Relaxed surfaces of TaS2 (R3m)

Miller indices refer to the conventional cell with roughly a = 3.3 Å, c = 19.0 Å. A slab's termination, or an adsorbate's site, needn't be the most stable one. Unless it was free, the lattice is the bulk crystal's, which may come from another functional.

A (0001) slab with OH added as an adsorbate (1 H, 1 O, 12 S and 6 Ta atoms), relaxed in RPBE with the first 9 atoms held:
20
Lattice="0 5.7154 0 -4.9497 2.8577 0 0 0 24.0882" pbc="T T F"
S -3.3 1.905 6.167
S 0 1.905 6.167
S -1.65 4.763 6.167
Ta -1.65 0.953 7.757
Ta -3.3 3.81 7.757
Ta 0 3.81 7.757
S -3.3 1.905 9.345
S 0 1.905 9.345
S -1.65 4.763 9.345
S -1.737 2.605 14.086
S -3.379 5.459 14.087
S -0.087 5.46 14.212
Ta -0.085 1.731 15.685
Ta -1.8 4.467 15.699
Ta -3.32 7.327 15.69
S -0.087 5.472 17.144
S -1.737 2.6 17.313
S -3.388 5.459 17.317
O -0.118 5.489 18.815
H -4.558 3.428 19.075

A (0001) slab with H added as an adsorbate (1 H, 16 S and 8 Ta atoms), relaxed in RPBE with the first 12 atoms held:
25
Lattice="6.5996 0 0 -3.2998 5.7154 0 0 0 24.0882" pbc="T T F"
S 0 1.905 6.167
S 3.3 1.905 6.167
S -1.65 4.763 6.167
S 1.65 4.763 6.167
Ta 1.65 0.953 7.757
Ta 4.95 0.953 7.757
Ta 0 3.81 7.757
Ta 3.3 3.81 7.757
S 0 1.905 9.345
S 3.3 1.905 9.345
S -1.65 4.763 9.345
S 1.65 4.763 9.345
S 3.368 0.056 14.188
S -1.597 2.888 14.191
S 1.733 2.889 14.188
S 0.069 0.04 14.363
Ta 3.365 1.943 15.791
Ta 0.069 2.07 15.799
Ta -1.473 4.74 15.799
Ta 1.609 4.74 15.799
S 0.067 0.039 17.256
S 3.368 0.058 17.42
S -1.597 2.888 17.418
S 1.734 2.888 17.42
H 0.068 0.039 18.615

A (0001) slab with H added as an adsorbate (1 H, 16 S and 8 Ta atoms), relaxed in RPBE with the first 12 atoms held:
25
Lattice="6.5996 0 0 -3.2998 5.7154 0 0 0 24.0882" pbc="T T F"
S 0 0 6.168
S 3.3 0 6.168
S -1.65 2.858 6.168
S 1.65 2.858 6.168
Ta 0 1.905 7.756
Ta 3.3 1.905 7.756
Ta -1.65 4.763 7.756
Ta 1.65 4.763 7.756
S 0 0 9.345
S 3.3 0 9.345
S -1.65 2.858 9.345
S 1.65 2.858 9.345
S 0 1.939 14.27
S 3.3 1.905 14.314
S -1.621 4.746 14.27
S 1.621 4.746 14.27
H 0 0 15.88
Ta 1.625 0.938 15.882
Ta 4.975 0.938 15.882
Ta 0 3.81 15.881
Ta 3.3 3.84 15.882
S 0 1.939 17.494
S 3.3 1.905 17.45
S -1.621 4.746 17.494
S 1.621 4.746 17.494

A (0001) slab with N added as an adsorbate (1 N, 16 S and 8 Ta atoms), relaxed in RPBE with the first 12 atoms held:
25
Lattice="6.5996 0 0 -3.2998 5.7154 0 0 0 24.0882" pbc="T T F"
S 0 1.905 6.167
S 3.3 1.905 6.167
S -1.65 4.763 6.167
S 1.65 4.763 6.167
Ta 1.65 0.953 7.757
Ta 4.95 0.953 7.757
Ta 0 3.81 7.757
Ta 3.3 3.81 7.757
S 0 1.905 9.345
S 3.3 1.905 9.345
S -1.65 4.763 9.345
S 1.65 4.763 9.345
S 3.3 0 14.2
S 1.672 2.871 14.218
S 4.927 2.871 14.218
S 3.3 5.69 14.218
Ta 0 1.905 15.732
Ta 3.3 1.856 15.818
Ta -1.607 4.788 15.818
Ta 1.607 4.788 15.818
S 3.3 0 17.44
S 1.689 2.88 17.457
S 4.91 2.88 17.457
S 3.3 5.67 17.457
N 0 1.905 17.853

A (0001) slab with N added as an adsorbate (1 N, 16 S and 8 Ta atoms), relaxed in RPBE with the first 12 atoms held:
25
Lattice="6.5996 0 0 -3.2998 5.7154 0 0 0 24.0882" pbc="T T F"
S 0 0 6.168
S 3.3 0 6.168
S -1.65 2.858 6.168
S 1.65 2.858 6.168
Ta 0 1.905 7.756
Ta 3.3 1.905 7.756
Ta -1.65 4.763 7.756
Ta 1.65 4.763 7.756
S 0 0 9.345
S 3.3 0 9.345
S -1.65 2.858 9.345
S 1.65 2.858 9.345
S -0.338 2.101 14.185
S 2.98 2.106 14.207
S -1.984 4.939 14.207
S 1.362 4.929 14.165
Ta 1.319 1.144 15.746
Ta 4.629 1.088 15.772
Ta -0.277 4.02 15.772
Ta 2.933 4.022 15.809
S -0.462 2.172 17.358
S 1.341 4.941 17.411
S 3.025 2.015 17.477
S -1.882 4.946 17.477
N 1.502 1.038 17.876

A (0001) slab with N added as an adsorbate (1 N, 16 S and 8 Ta atoms), relaxed in RPBE with the first 12 atoms held:
25
Lattice="6.5996 0 0 -3.2998 5.7154 0 0 0 24.0882" pbc="T T F"
S 0 0 6.168
S 3.3 0 6.168
S -1.65 2.858 6.168
S 1.65 2.858 6.168
Ta 0 1.905 7.756
Ta 3.3 1.905 7.756
Ta -1.65 4.763 7.756
Ta 1.65 4.763 7.756
S 0 0 9.345
S 3.3 0 9.345
S -1.65 2.858 9.345
S 1.65 2.858 9.345
S 0.053 1.936 14.313
S 3.374 1.936 14.313
S 1.714 4.812 14.313
S -1.586 4.8 14.494
Ta 5.013 0.989 15.928
Ta 1.714 1.095 15.934
Ta 0.156 3.794 15.934
Ta 3.272 3.794 15.934
S 0.049 1.933 17.542
S 3.378 1.933 17.542
S -1.586 4.8 17.462
S 1.714 4.817 17.542
N -1.586 4.8 18.995

A (0001) slab with N added as an adsorbate (1 N, 16 S and 8 Ta atoms), relaxed in RPBE with the first 12 atoms held:
25
Lattice="6.5996 0 0 -3.2998 5.7154 0 0 0 24.0882" pbc="T T F"
S 0 0 6.168
S 3.3 0 6.168
S -1.65 2.858 6.168
S 1.65 2.858 6.168
Ta 0 1.905 7.756
Ta 3.3 1.905 7.756
Ta -1.65 4.763 7.756
Ta 1.65 4.763 7.756
S 0 0 9.345
S 3.3 0 9.345
S -1.65 2.858 9.345
S 1.65 2.858 9.345
S 3.3 1.905 14.261
S 0 1.973 14.302
S -1.591 4.729 14.302
S 1.591 4.729 14.302
N 0 0 15.932
Ta 1.726 0.997 15.929
Ta 4.873 0.997 15.929
Ta 3.3 3.722 15.929
Ta 0 3.81 15.927
S 3.3 1.905 17.597
S 0 1.975 17.555
S -1.589 4.728 17.555
S 1.589 4.728 17.555

A (0001) slab (16 S and 8 Ta atoms), relaxed in RPBE with the first 12 atoms held:
24
Lattice="6.5996 0 0 -3.2998 5.7154 0 0 0 24.0882" pbc="T T F"
S 0 0 6.168
S 3.3 0 6.168
S -1.65 2.858 6.168
S 1.65 2.858 6.168
Ta 0 1.905 7.756
Ta 3.3 1.905 7.756
Ta -1.65 4.763 7.756
Ta 1.65 4.763 7.756
S 0 0 9.345
S 3.3 0 9.345
S -1.65 2.858 9.345
S 1.65 2.858 9.345
S 0.006 1.902 14.284
S 3.309 1.902 14.287
S -1.642 4.757 14.287
S 1.655 4.76 14.278
Ta 1.655 0.95 15.871
Ta 4.96 0.942 15.872
Ta 0.014 3.806 15.872
Ta 3.297 3.812 15.87
S 0.006 1.902 17.459
S 3.308 1.903 17.455
S -1.644 4.757 17.455
S 1.654 4.761 17.465
